Relaxed structures: P-4m2 AlInAs2(100) [zincblende (110)] on Pnma Sb2Se3(100)

2 cells of AlInAs2(100) on 1 of Sb2Se3(100), with [010] along [010]; the film is strained by −1.4% and −3.6% in the plane and +1.6% along its normal. The learned potential PET-MAD placed the film on the substrate, for up to three pairs of terminations. DFT then relaxed up to 6 Å on each side of the interface, with the rest of the substrate held and the rest of the film rigid, and the same atoms of each slab alone.

The interface (12 Al, 24 As, 12 In, 16 Sb and 24 Se atoms), relaxed in r2SCAN+rVV10:
88
Lattice="3.9915 0 0 0 11.6356 0 0 0 64" pbc="T T F"
Se 0.994 2.22 7.681
Se 2.988 5.281 8.499
Sb 2.986 0.526 8.553
Sb 0.992 4.043 9.743
Se 0.998 10.084 9.677
Sb 2.988 7.879 10.66
Se 2.992 1.492 10.932
Se 0.994 6.416 11.763
Sb 0.993 11.212 12.006
Se 2.994 9.385 12.831
Se 0.998 3.567 13.786
Sb 2.994 5.378 14.565
Se 2.994 0.633 14.777
Se 0.998 7.304 15.666
Sb 0.998 1.996 15.947
Sb 2.994 9.64 16.666
Se 2.994 4.331 16.947
Se 0.998 11.002 17.836
Sb 0.998 6.258 18.048
Se 2.994 8.068 18.828
Se 0.998 2.251 19.782
Sb 2.994 0.44 20.561
Se 2.994 5.184 20.773
Se 0.998 10.149 21.663
Sb 0.998 3.822 21.943
Sb 2.994 7.814 22.663
Se 2.994 1.487 22.943
Se 0.998 6.451 23.833
Sb 0.998 11.196 24.045
Se 2.994 9.385 24.824
Se 1.003 3.656 25.835
Sb 2.998 5.638 26.567
Se 2.999 0.48 26.943
Se 1.003 7.442 27.552
Sb 1.003 2.007 27.831
Se 3 4.474 28.969
Sb 1.003 6.233 29.878
Se 3.002 0.673 30.747
Sb 1.008 10.3 30.679
Se 3.002 8.031 31.185
As 1.006 4.91 32.646
Al 3.002 6.291 33.042
Al 3.003 0.441 33.188
As 1.007 10.709 33.266
In 1.008 3.568 34.898
As 3.004 1.912 35.109
As 3.003 7.463 35.19
In 1.008 9.044 35.257
Al 3.003 0.542 37.181
As 1.008 4.875 37.185
As 1.007 10.774 37.197
Al 3.003 6.231 37.281
As 3.003 1.765 39.319
In 1.006 3.404 39.317
As 3.003 7.583 39.319
In 1.006 9.222 39.317
Al 3.004 0.491 41.422
As 1.009 4.936 41.421
Al 3.004 6.309 41.422
As 1.009 10.753 41.421
As 3.003 1.765 43.526
In 1.006 3.404 43.524
As 3.003 7.583 43.526
In 1.006 9.222 43.524
Al 3.004 0.491 45.629
As 1.009 4.936 45.628
Al 3.004 6.309 45.629
As 1.009 10.753 45.628
As 3.003 1.765 47.733
In 1.006 3.404 47.731
As 3.003 7.583 47.733
In 1.006 9.222 47.731
Al 3.004 0.491 49.836
As 1.009 4.936 49.835
Al 3.004 6.309 49.836
As 1.009 10.753 49.835
In 1.01 3.383 51.905
In 1.01 9.201 51.905
As 3.007 1.736 51.956
As 3.007 7.553 51.956
As 1.013 4.926 54.021
As 1.013 10.744 54.021
Al 3.009 0.49 54.113
Al 3.009 6.308 54.113
In 1.006 2.956 55.664
In 1.006 8.774 55.664
As 3.004 1.524 56.344
As 3.004 7.342 56.344

The strained slab of P-4m2 AlInAs2(100) [zincblende (110)] alone (12 Al, 24 As and 12 In atoms), relaxed in r2SCAN+rVV10:
48
Lattice="3.9915 0 0 0 11.6356 0 0 0 38.4" pbc="T T F"
As 1.007 4.779 7.354
As 1.007 10.597 7.354
Al 3.003 0.07 8.157
Al 3.003 5.888 8.158
In 1.008 3.44 9.641
In 1.008 9.258 9.642
As 3.004 1.794 9.858
As 3.004 7.612 9.858
Al 3.004 0.47 11.933
As 1.008 4.894 11.852
Al 3.004 6.288 11.933
As 1.008 10.711 11.852
As 3.004 1.765 14.004
In 1.007 3.404 14.002
As 3.004 7.583 14.004
In 1.007 9.222 14.002
Al 3.005 0.491 16.107
As 1.01 4.936 16.106
Al 3.005 6.309 16.107
As 1.01 10.754 16.106
As 3.004 1.765 18.211
In 1.007 3.404 18.209
As 3.004 7.583 18.211
In 1.007 9.222 18.209
Al 3.005 0.491 20.314
As 1.01 4.936 20.313
Al 3.005 6.309 20.314
As 1.01 10.754 20.313
As 3.004 1.765 22.418
In 1.007 3.404 22.416
As 3.004 7.583 22.418
In 1.007 9.222 22.416
Al 3.005 0.491 24.521
As 1.01 4.936 24.52
Al 3.005 6.309 24.521
As 1.01 10.754 24.52
As 3.008 1.736 26.641
In 1.011 3.384 26.59
As 3.008 7.554 26.641
In 1.011 9.202 26.59
As 1.014 4.926 28.706
As 1.014 10.744 28.706
Al 3.01 0.49 28.798
Al 3.01 6.308 28.798
In 1.008 2.957 30.349
In 1.008 8.774 30.349
As 3.005 1.525 31.029
As 3.005 7.342 31.029

The interface (12 Al, 24 As, 12 In, 16 Sb and 24 Se atoms), relaxed in r2SCAN+rVV10:
88
Lattice="3.9915 0 0 0 11.6356 0 0 0 64" pbc="T T F"
Se 0.994 2.22 7.401
Se 2.988 5.281 8.218
Sb 2.986 0.526 8.273
Se 0.998 10.084 9.397
Sb 0.992 4.043 9.463
Sb 2.988 7.879 10.38
Se 2.992 1.492 10.651
Se 0.994 6.416 11.482
Sb 0.993 11.212 11.726
Se 2.994 9.385 12.551
Se 0.998 3.567 13.505
Sb 2.994 5.378 14.284
Se 2.994 0.633 14.496
Se 0.998 7.304 15.386
Sb 0.998 1.996 15.666
Sb 2.994 9.64 16.386
Se 2.994 4.331 16.666
Se 0.998 11.002 17.556
Sb 0.998 6.258 17.768
Se 2.994 8.068 18.547
Se 0.998 2.251 19.502
Sb 2.994 0.44 20.281
Se 2.994 5.184 20.493
Se 0.998 10.149 21.383
Sb 0.998 3.822 21.663
Sb 2.994 7.814 22.382
Se 2.994 1.487 22.663
Se 0.998 6.451 23.552
Sb 0.998 11.196 23.764
Se 2.994 9.385 24.544
Se 0.986 3.687 25.52
Se 2.982 0.753 26.443
Sb 2.978 5.578 26.434
Se 0.986 7.298 27.582
Sb 0.986 2.301 27.705
Sb 2.981 10.248 28.053
Se 2.982 4.205 28.678
Se 0.986 11.056 29.599
Sb 0.987 6.309 30.047
Se 2.983 7.928 30.922
As 0.987 4.776 32.916
As 0.987 10.564 32.974
In 2.983 6.376 33.321
In 2.983 0.381 33.602
As 2.983 2.361 35.23
Al 0.987 3.756 35.152
As 2.983 8.126 35.234
Al 0.987 9.519 35.207
In 2.983 0.803 37.346
As 0.987 4.961 37.321
In 2.983 6.604 37.343
As 0.987 10.79 37.333
As 2.983 2.329 39.439
Al 0.987 3.701 39.44
As 2.983 8.146 39.439
Al 0.987 9.519 39.44
In 2.98 0.797 41.542
As 0.986 4.976 41.543
In 2.98 6.614 41.542
As 0.986 10.793 41.543
As 2.983 2.329 43.646
Al 0.987 3.701 43.647
As 2.983 8.146 43.646
Al 0.987 9.519 43.647
In 2.98 0.797 45.749
In 2.98 6.614 45.749
As 0.986 4.976 45.751
As 0.986 10.793 45.751
As 2.983 2.329 47.853
Al 0.987 3.701 47.854
As 2.983 8.146 47.853
Al 0.987 9.519 47.854
In 2.98 0.797 49.956
As 0.986 4.976 49.958
In 2.98 6.614 49.956
As 0.986 10.793 49.958
Al 0.987 3.678 52.027
Al 0.987 9.496 52.027
As 2.983 2.291 52.096
As 2.983 8.109 52.096
As 0.991 4.999 54.092
As 0.991 10.817 54.092
In 2.987 0.83 54.306
In 2.987 6.648 54.306
Al 0.983 3.284 55.797
Al 0.983 9.102 55.797
As 2.98 2.18 56.587
As 2.98 7.998 56.587

The strained slab of P-4m2 AlInAs2(100) [zincblende (110)] alone (12 Al, 24 As and 12 In atoms), relaxed in r2SCAN+rVV10:
48
Lattice="3.9915 0 0 0 11.6356 0 0 0 38.4" pbc="T T F"
As 0.983 4.728 7.373
As 0.983 10.545 7.372
In 2.979 0.34 8.05
In 2.979 6.158 8.051
Al 0.985 3.695 9.603
Al 0.985 9.512 9.603
As 2.98 2.313 9.69
As 2.981 8.13 9.69
In 2.985 0.771 11.806
As 0.989 4.94 11.763
In 2.985 6.588 11.806
As 0.989 10.758 11.763
As 2.981 2.319 13.879
Al 0.985 3.692 13.88
As 2.981 8.136 13.879
Al 0.985 9.509 13.88
In 2.978 0.787 15.982
As 0.983 4.966 15.984
In 2.978 6.605 15.982
As 0.983 10.784 15.984
As 2.981 2.319 18.086
Al 0.985 3.692 18.087
As 2.981 8.136 18.086
Al 0.985 9.509 18.087
In 2.978 0.787 20.189
As 0.983 4.966 20.191
In 2.978 6.605 20.189
As 0.983 10.784 20.191
As 2.981 2.319 22.293
Al 0.985 3.692 22.294
As 2.981 8.136 22.293
Al 0.985 9.509 22.294
In 2.978 0.787 24.396
As 0.983 4.966 24.398
In 2.978 6.605 24.396
As 0.983 10.784 24.398
As 2.981 2.281 26.537
Al 0.985 3.668 26.467
As 2.981 8.099 26.537
Al 0.985 9.486 26.467
As 0.988 4.989 28.533
As 0.988 10.807 28.533
In 2.985 0.82 28.747
In 2.985 6.638 28.747
Al 0.98 3.274 30.237
Al 0.98 9.092 30.237
As 2.978 2.17 31.027
As 2.978 7.988 31.027
